Relaxed crystal structures

Cs2AgAuCl6 (Fm-3m), relaxed in r2SCAN+rVV10:
{"group": "Fm-3m", "cell": {"a": 10.215}, "sites": [["Cs", "8c", 0.25, 0.25, 0.25], ["Ag", "4a", 0, 0, 0], ["Au", "4b", 0.5, 0.5, 0.5], ["Cl", "24e", 0.2526, 0, 0]]}

Cs2AgAuCl6 (I4/mmm), relaxed in r2SCAN+rVV10:
{"group": "I4/mmm", "cell": {"a": 7.199, "c": 10.978}, "sites": [["Cs", "4d", 0, 0.5, 0.25], ["Au", "2a", 0, 0, 0], ["Ag", "2b", 0, 0, 0.5], ["Cl", "8h", 0.2302, 0.2302, 0], ["Cl", "4e", 0, 0, 0.2812]]}

Cs2AgAuCl6 (P4/mbm), relaxed in r2SCAN+rVV10:
{"group": "P4/mbm", "cell": {"a": 8.015, "c": 10.195}, "sites": [["Cs", "4e", 0, 0, 0.1956], ["Ag", "2d", 0, 0.5, 0], ["Au", "2c", 0, 0.5, 0.5], ["Cl", "4g", 0.2111, 0.7111, 0], ["Cl", "8k", 0.357, 0.857, 0.3409]]}

Cs2AgAuCl6 (I4/mcm), relaxed in r2SCAN+rVV10:
{"group": "I4/mcm", "cell": {"a": 12.491, "c": 7.592}, "sites": [["Cs", "8h", 0.3041, 0.8041, 0], ["Ag", "4b", 0, 0.5, 0.25], ["Au", "4a", 0, 0, 0.25], ["Cl", "8h", 0.1002, 0.6002, 0], ["Cl", "16j", 0.1836, 0, 0.25]]}

Cs2AgAuCl6 (I4cm), relaxed in r2SCAN+rVV10:
{"group": "I4cm", "cell": {"a": 12.727, "c": 7.234}, "sites": [["Cs", "8c", 0.1811, 0.6811, 0], ["Ag", "4b", 0.5, 0, 0.2061], ["Au", "4a", 0, 0, 0.1667], ["Cl", "8c", 0.1021, 0.6021, 0.4532], ["Cl", "16d", 0.0504, 0.1736, 0.1561]]}

Cs2AgAuCl6 (P-1), relaxed in r2SCAN+rVV10:
{"group": "P-1", "cell": {"a": 7.754, "b": 9.032, "c": 9.095, "alpha": 89.57, "beta": 70.81, "gamma": 70.75}, "sites": [["Cs", "2i", 0.2221, 0.111, 0.49], ["Cs", "2i", 0.276, 0.5209, 0.8956], ["Ag", "2i", 0.2492, 0.5468, 0.4567], ["Au", "2i", 0.2377, 0.9729, 0.0461], ["Cl", "2i", 0.0427, 0.8637, 0.7656], ["Cl", "2i", 0.0498, 0.4945, 0.3025], ["Cl", "2i", 0.2148, 0.161, 0.8722], ["Cl", "2i", 0.2566, 0.7871, 0.2216], ["Cl", "2i", 0.4637, 0.6949, 0.4971], ["Cl", "2i", 0.481, 0.2019, 0.1326]]}

Cs2AgAuCl6 (P21), relaxed in r2SCAN+rVV10:
{"group": "P2_1", "cell": {"a": 4.461, "b": 14.915, "c": 9.13, "beta": 95.46}, "sites": [["Cs", "2a", 0.7452, 0.171, 0.3305], ["Cs", "2a", 0.1987, 0.8219, 0.1946], ["Au", "2a", 0.2716, 0.0373, 0.905], ["Ag", "2a", 0.7565, 0.9479, 0.5418], ["Cl", "2a", 0.2864, 0.1803, 0.005], ["Cl", "2a", 0.6579, 0.9919, 0.0777], ["Cl", "2a", 0.8826, 0.0798, 0.7308], ["Cl", "2a", 0.2451, 0.8952, 0.8044], ["Cl", "2a", 0.7329, 0.7855, 0.4673], ["Cl", "2a", 0.25, 0.006, 0.4189]]}

Cs2AgAuCl6 (C2221), relaxed in r2SCAN+rVV10:
{"group": "C222_1", "cell": {"a": 26.292, "b": 6.782, "c": 6.781}, "sites": [["Cs", "4a", 0.8993, 0, 0], ["Cs", "4a", 0.6007, 0, 0], ["Ag", "4b", 0, 0.2498, 0.25], ["Au", "4a", 0.2497, 0, 0], ["Cl", "4a", 0.0421, 0, 0], ["Cl", "4a", 0.458, 0, 0], ["Cl", "8c", 0.1884, 0.1706, 0.1705], ["Cl", "8c", 0.3109, 0.1705, 0.1705]]}

Cs2AgAuCl6 (C2/c), relaxed in r2SCAN+rVV10:
{"group": "C2/c", "cell": {"a": 22.894, "b": 6.901, "c": 7.871, "beta": 110.11}, "sites": [["Cs", "8f", 0.1153, 0.6326, -0.0353], ["Ag", "4e", 0, -0.0431, 0.25], ["Au", "4c", 0.25, 0.25, 0], ["Cl", "8f", 0.0281, 0.2343, 0.0458], ["Cl", "8f", 0.3516, 0.36, 0.1263], ["Cl", "8f", 0.2326, 0.3187, 0.2661]]}

Cs2AgAuCl6 (C2/m), relaxed in r2SCAN+rVV10:
{"group": "C2/m", "cell": {"a": 7.686, "b": 17.458, "c": 9.039, "beta": 108.2}, "sites": [["Cs", "4i", 0.7133, 0, 0.3784], ["Cs", "4g", 0, 0.1904, 0], ["Ag", "4i", 0.273, 0, 0.051], ["Au", "4h", 0.5, 0.2209, 0.5], ["Cl", "4i", 0.0321, 0, 0.194], ["Cl", "4g", 0.5, 0.1011, 0], ["Cl", "8j", 0.3383, 0.1267, 0.3362], ["Cl", "8j", 0.337, 0.3116, 0.3244]]}
